Relaxed structures from a DFT study of the reaction O-H* + Ru(EtCp)(dmpd) → O-Ru(EtCp)* + Hdmpd (first ligand exchange; dmpd = 2,4-dimethylpentadienyl) on α-cristobalite SiO2(101) with 4.9 single silanols per nm²

They can include metastable forms and reference structures, such as a clean host or a free molecule. Learned potentials proposed many of the starting structures, and made any amorphous part.

A slab (C7H24O64RuSi32), relaxed in r2SCAN+rVV10 with the first 40 atoms held:
128
Lattice="12.8567 0 0 -2.0524 12.6918 0 0 0 27.5" pbc="T T F"
H 7.08 2.814 6
H 3.353 5.987 6
H -0.375 9.16 6
H 8.755 12.333 6
H 1.73 0.184 6.474
H 10.859 3.357 6.474
H 7.132 6.53 6.474
H 3.405 9.703 6.474
O 5.86 1.102 7.332
O 2.133 4.275 7.332
O 11.262 7.448 7.332
O 7.535 10.621 7.332
Si 6.589 2.542 7.355
Si 2.862 5.715 7.355
Si -0.866 8.888 7.355
Si 8.264 12.061 7.355
Si 2.254 0.295 7.843
O 9.267 0.518 7.773
Si 11.383 3.467 7.843
O 5.539 3.691 7.773
Si 7.656 6.64 7.843
O 1.812 6.864 7.773
Si 3.929 9.813 7.843
O 10.941 10.037 7.773
O 0 2.816 7.898
O 9.129 5.989 7.898
O 5.402 9.162 7.898
O 1.675 12.335 7.898
Si 5.232 0.017 8.345
O 2.383 1.84 8.29
Si 1.505 3.19 8.345
O 11.512 5.013 8.29
Si 10.634 6.363 8.345
O 7.785 8.186 8.29
Si 6.907 9.536 8.345
O 4.058 11.358 8.29
O 7.806 2.577 8.414
O 4.078 5.75 8.414
O 0.351 8.923 8.414
O 9.481 12.096 8.414
Si 9.105 1.718 8.855
O 10.406 2.675 8.865
Si 5.378 4.894 8.856
O 6.682 5.847 8.864
Si 1.649 8.066 8.854
O 2.955 9.017 8.862
Si 10.782 11.237 8.856
O -0.778 12.198 8.861
O 5.234 0.669 9.82
O 1.515 3.836 9.821
O 10.642 6.999 9.827
O 6.95 10.182 9.817
O 8.917 1.147 10.36
O 5.189 4.351 10.369
O 1.446 7.495 10.351
O 10.604 10.659 10.354
O 0.032 2.194 11.241
O 5.462 8.519 11.207
Si 6.252 9.933 11.239
O 1.705 11.712 11.235
Si 4.539 0.428 11.256
Si 0.824 3.608 11.254
O 9.176 5.351 11.259
Si 9.962 6.77 11.266
O 5.219 11.143 11.529
O 3.552 1.661 11.598
O -0.189 4.825 11.574
O 8.946 7.983 11.593
Si 9.368 1.356 11.903
Si 5.631 4.565 11.914
Si 1.901 7.738 11.889
Si 11.078 10.879 11.893
O 3.375 7.118 12.135
O 10.841 0.772 12.183
O 7.1 3.963 12.191
O -0.317 10.281 12.172
O -1.695 12.455 12.243
O 9.449 2.92 12.287
O 5.742 6.131 12.313
O 2.035 9.293 12.259
O 5.733 0.465 12.365
Si 12.398 1.142 12.383
O 1.979 3.638 12.385
Si 8.654 4.319 12.403
O 11.116 6.796 12.401
Si 4.913 7.514 12.363
O 7.39 9.966 12.387
Si 1.236 10.702 12.449
Si 3.3 2.776 12.747
Si -0.411 5.936 12.735
Si 8.724 9.113 12.736
Si 4.981 12.258 12.67
O 8.313 0.536 12.834
O 4.57 3.776 12.849
O 0.854 6.935 12.833
O 9.992 10.107 12.825
O -0.195 1.823 13.843
O 5.123 8.281 13.799
O 1.555 11.382 13.835
O 8.91 4.999 13.864
H 4.724 10.473 14.027
H 0.729 1.801 14.135
O -0.754 5.19 14.145
H 6.027 8.256 14.144
O 4.61 11.438 14.058
O 2.92 2.072 14.163
H 9.829 4.982 14.168
O 8.366 8.393 14.156
H -0.38 4.313 14.284
H 8.738 7.519 14.315
H 3.396 1.262 14.425
Ru 2.774 12.092 15.273
H 3.52 9.112 16.108
H 4.84 2.108 16.185
C 4.816 1.086 16.534
H 2.603 0.629 16.622
C 3.624 0.297 16.741
H 6.986 0.592 16.768
C 5.953 0.29 16.859
H 5.293 10.66 17.085
C 3.743 9.157 17.176
C 1.999 11.688 17.153
C 3.447 11.675 17.217
H 1.352 10.844 17.342
H 4.45 8.359 17.403
C 4.321 10.513 17.566
H 2.821 8.945 17.719
H 4.512 10.534 18.646

A slab (C7H24O64RuSi32), relaxed in r2SCAN+rVV10 with the first 40 atoms held:
128
Lattice="12.8567 0 0 -2.0524 12.6918 0 0 0 27.5" pbc="T T F"
H 7.08 2.814 6
H 3.353 5.987 6
H -0.375 9.16 6
H 8.755 12.333 6
H 1.73 0.184 6.474
H 10.859 3.357 6.474
H 7.132 6.53 6.474
H 3.405 9.703 6.474
O 5.86 1.102 7.332
O 2.133 4.275 7.332
O 11.262 7.448 7.332
O 7.535 10.621 7.332
Si 6.589 2.542 7.355
Si 2.862 5.715 7.355
Si -0.866 8.888 7.355
Si 8.264 12.061 7.355
Si 2.254 0.294 7.843
O 9.266 0.518 7.774
Si 11.383 3.467 7.843
O 5.539 3.691 7.774
Si 7.656 6.64 7.843
O 1.812 6.864 7.774
Si 3.929 9.813 7.843
O 10.942 10.037 7.774
O 0 2.816 7.898
O 9.129 5.989 7.898
O 5.402 9.162 7.898
O 1.675 12.335 7.898
Si 5.232 0.017 8.345
O 2.383 1.84 8.29
Si 1.505 3.19 8.345
O 11.512 5.013 8.29
Si 10.634 6.363 8.345
O 7.785 8.186 8.29
Si 6.907 9.536 8.345
O 4.058 11.358 8.29
O 7.806 2.577 8.414
O 4.078 5.75 8.414
O 0.351 8.923 8.414
O 9.48 12.096 8.414
Si 9.105 1.72 8.853
O 10.407 2.676 8.864
Si 5.376 4.889 8.854
O 6.678 5.847 8.865
Si 1.652 8.067 8.858
O 2.956 9.019 8.861
Si 10.78 11.238 8.853
O -0.778 12.197 8.862
O 5.279 0.692 9.8
O 1.518 3.821 9.832
O 10.648 7 9.827
O 6.901 10.172 9.831
O 5.179 4.298 10.345
O 10.581 10.662 10.348
O 8.921 1.149 10.357
O 1.479 7.516 10.369
O 1.693 11.718 11.108
Si 4.533 0.433 11.2
O 9.142 5.382 11.248
O -0.01 2.23 11.265
Si 0.838 3.613 11.276
Si 9.956 6.783 11.262
O 5.447 8.54 11.294
Si 6.233 9.954 11.279
O 3.523 1.658 11.488
O -0.128 4.868 11.598
O 8.957 8.013 11.58
O 5.219 11.169 11.617
Si 9.367 1.386 11.895
Si 5.615 4.513 11.889
Si 1.909 7.792 11.911
Si 11.064 10.9 11.879
O -0.324 10.309 12.137
O 10.826 0.775 12.199
O 7.095 3.933 12.166
O 5.709 6.084 12.238
O 3.364 7.165 12.235
O -1.702 12.476 12.22
O 5.69 0.479 12.338
O 9.476 2.956 12.253
O 2.031 9.358 12.254
Si 12.38 1.155 12.393
O 1.981 3.581 12.423
Si 8.639 4.33 12.382
O 11.103 6.793 12.404
Si 4.93 7.483 12.419
O 7.404 9.994 12.399
Si 1.222 10.77 12.366
Si 3.309 2.694 12.716
Si -0.398 5.977 12.748
Si 8.733 9.13 12.733
Si 4.953 12.336 12.703
O 8.291 0.611 12.835
O 4.565 3.714 12.829
O 10.002 10.125 12.835
O 0.83 7.023 12.851
O 1.563 11.582 13.69
O 8.879 5.006 13.848
O -0.208 1.796 13.868
O 5.231 8.094 13.898
H 3.267 0.895 14.038
O 3.022 1.841 14.071
O 8.383 8.393 14.148
H 0.71 1.746 14.17
H 9.788 4.963 14.176
O -0.723 5.245 14.168
H 6.164 8.114 14.154
O 4.595 11.648 14.17
H -0.306 4.394 14.336
H 8.765 7.521 14.298
H 5.285 11.107 14.567
Ru 2.73 10.744 15.173
H 2.964 7.935 15.256
H 0.514 9.048 15.598
C 2.733 8.788 15.877
C 1.434 9.381 16.058
H 3.398 0.609 16.571
C 3.683 9.535 16.649
H -0.321 11.392 16.585
H 4.74 9.327 16.724
C 1.581 10.535 16.897
C 2.985 10.62 17.253
C 0.484 11.455 17.323
C 2.973 0.214 17.495
H 2.123 0.84 17.769
H 3.434 11.398 17.855
H 3.723 0.315 18.281
H 0.066 11.082 18.266

A slab (C7H24O64RuSi32), relaxed in r2SCAN+rVV10 with the first 40 atoms held:
128
Lattice="12.8567 0 0 -2.0524 12.6918 0 0 0 27.5" pbc="T T F"
H 7.08 2.814 6
H 3.353 5.987 6
H -0.375 9.16 6
H 8.755 12.333 6
H 1.73 0.184 6.474
H 10.859 3.357 6.474
H 7.132 6.53 6.474
H 3.405 9.703 6.474
O 5.86 1.102 7.332
O 2.133 4.275 7.332
O 11.262 7.448 7.332
O 7.535 10.621 7.332
Si 6.589 2.542 7.355
Si 2.862 5.715 7.355
Si -0.866 8.888 7.355
Si 8.264 12.061 7.355
Si 2.254 0.294 7.843
O 9.266 0.518 7.774
Si 11.383 3.467 7.843
O 5.539 3.691 7.774
Si 7.656 6.64 7.843
O 1.812 6.864 7.774
Si 3.929 9.813 7.843
O 10.942 10.037 7.774
O 0 2.816 7.898
O 9.129 5.989 7.898
O 5.402 9.162 7.898
O 1.675 12.335 7.898
Si 5.232 0.017 8.345
O 2.383 1.84 8.29
Si 1.505 3.19 8.345
O 11.512 5.013 8.29
Si 10.634 6.363 8.345
O 7.785 8.186 8.29
Si 6.907 9.536 8.345
O 4.058 11.358 8.29
O 7.806 2.577 8.414
O 4.078 5.75 8.414
O 0.351 8.923 8.414
O 9.48 12.096 8.414
Si 9.101 1.718 8.848
Si 1.649 8.065 8.849
Si 10.78 11.239 8.848
O 10.409 2.668 8.867
Si 5.379 4.893 8.854
O 6.681 5.848 8.863
O 2.953 9.018 8.864
O -0.775 12.195 8.865
O 5.239 0.666 9.823
O 1.553 3.817 9.832
O 10.651 6.993 9.833
O 6.958 10.169 9.826
O 8.87 1.13 10.336
O 1.44 7.476 10.337
O 10.584 10.666 10.344
O 5.199 4.327 10.355
Si 4.63 0.401 11.292
O 0.147 2.14 11.265
Si 0.928 3.56 11.292
O 9.296 5.299 11.301
Si 10.041 6.737 11.303
O 5.528 8.504 11.262
Si 6.327 9.911 11.283
O 1.831 11.658 11.273
O -0.098 4.755 11.639
O 5.308 11.113 11.626
O 3.598 1.58 11.686
O 9.018 7.927 11.681
Si 9.412 1.298 11.847
Si 1.991 7.658 11.848
Si 5.72 4.516 11.879
Si -1.723 10.849 11.855
O 10.888 0.646 11.974
O 3.462 7.016 11.996
O -0.254 10.213 12.014
O 7.189 3.876 12.068
O 2.129 9.215 12.246
Si 12.404 1.073 12.313
O 9.563 2.851 12.259
O 5.846 6.074 12.287
O -1.622 12.414 12.267
O 5.835 0.433 12.368
O 2.08 3.561 12.422
Si 8.727 4.235 12.387
O 11.235 6.766 12.396
Si 4.982 7.433 12.354
O 7.496 9.915 12.398
Si 1.283 10.59 12.367
Si 3.424 2.736 12.815
O 4.683 3.742 12.842
Si -0.31 5.902 12.763
O 0.974 6.88 12.838
Si 8.831 9.089 12.8
O 10.108 10.082 12.841
Si 5.073 12.241 12.765
O 8.428 0.507 12.858
O 12.508 1.776 13.793
O 1.486 11.21 13.841
O 8.858 4.841 13.886
O 5.18 8.036 13.852
H 4.969 8.962 14.013
H 9.742 5.07 14.195
O -0.637 5.217 14.206
O 4.794 11.506 14.192
O 3.294 2.124 14.309
O 8.71 8.492 14.3
H 11.786 1.598 14.399
H -0.157 4.406 14.402
H 3.862 11.514 14.444
H 2.652 1.417 14.454
H 7.934 7.957 14.493
H 10.495 11.933 14.782
Ru 0.371 11.512 15.383
H 11.261 9.486 15.563
C -1.7 11.723 15.606
C -1.288 10.416 16.02
H 0.93 1.063 16.369
C -1.051 12.68 16.454
C -0.372 10.565 17.119
H 0.488 8.63 17.166
C -0.249 11.965 17.386
C 0.3 9.457 17.856
H 0.413 12.404 18.117
H 1.273 9.799 18.218
H 11.329 8.619 18.677
C -0.558 8.972 19.028
H -0.065 8.151 19.552
H -0.732 9.777 19.743
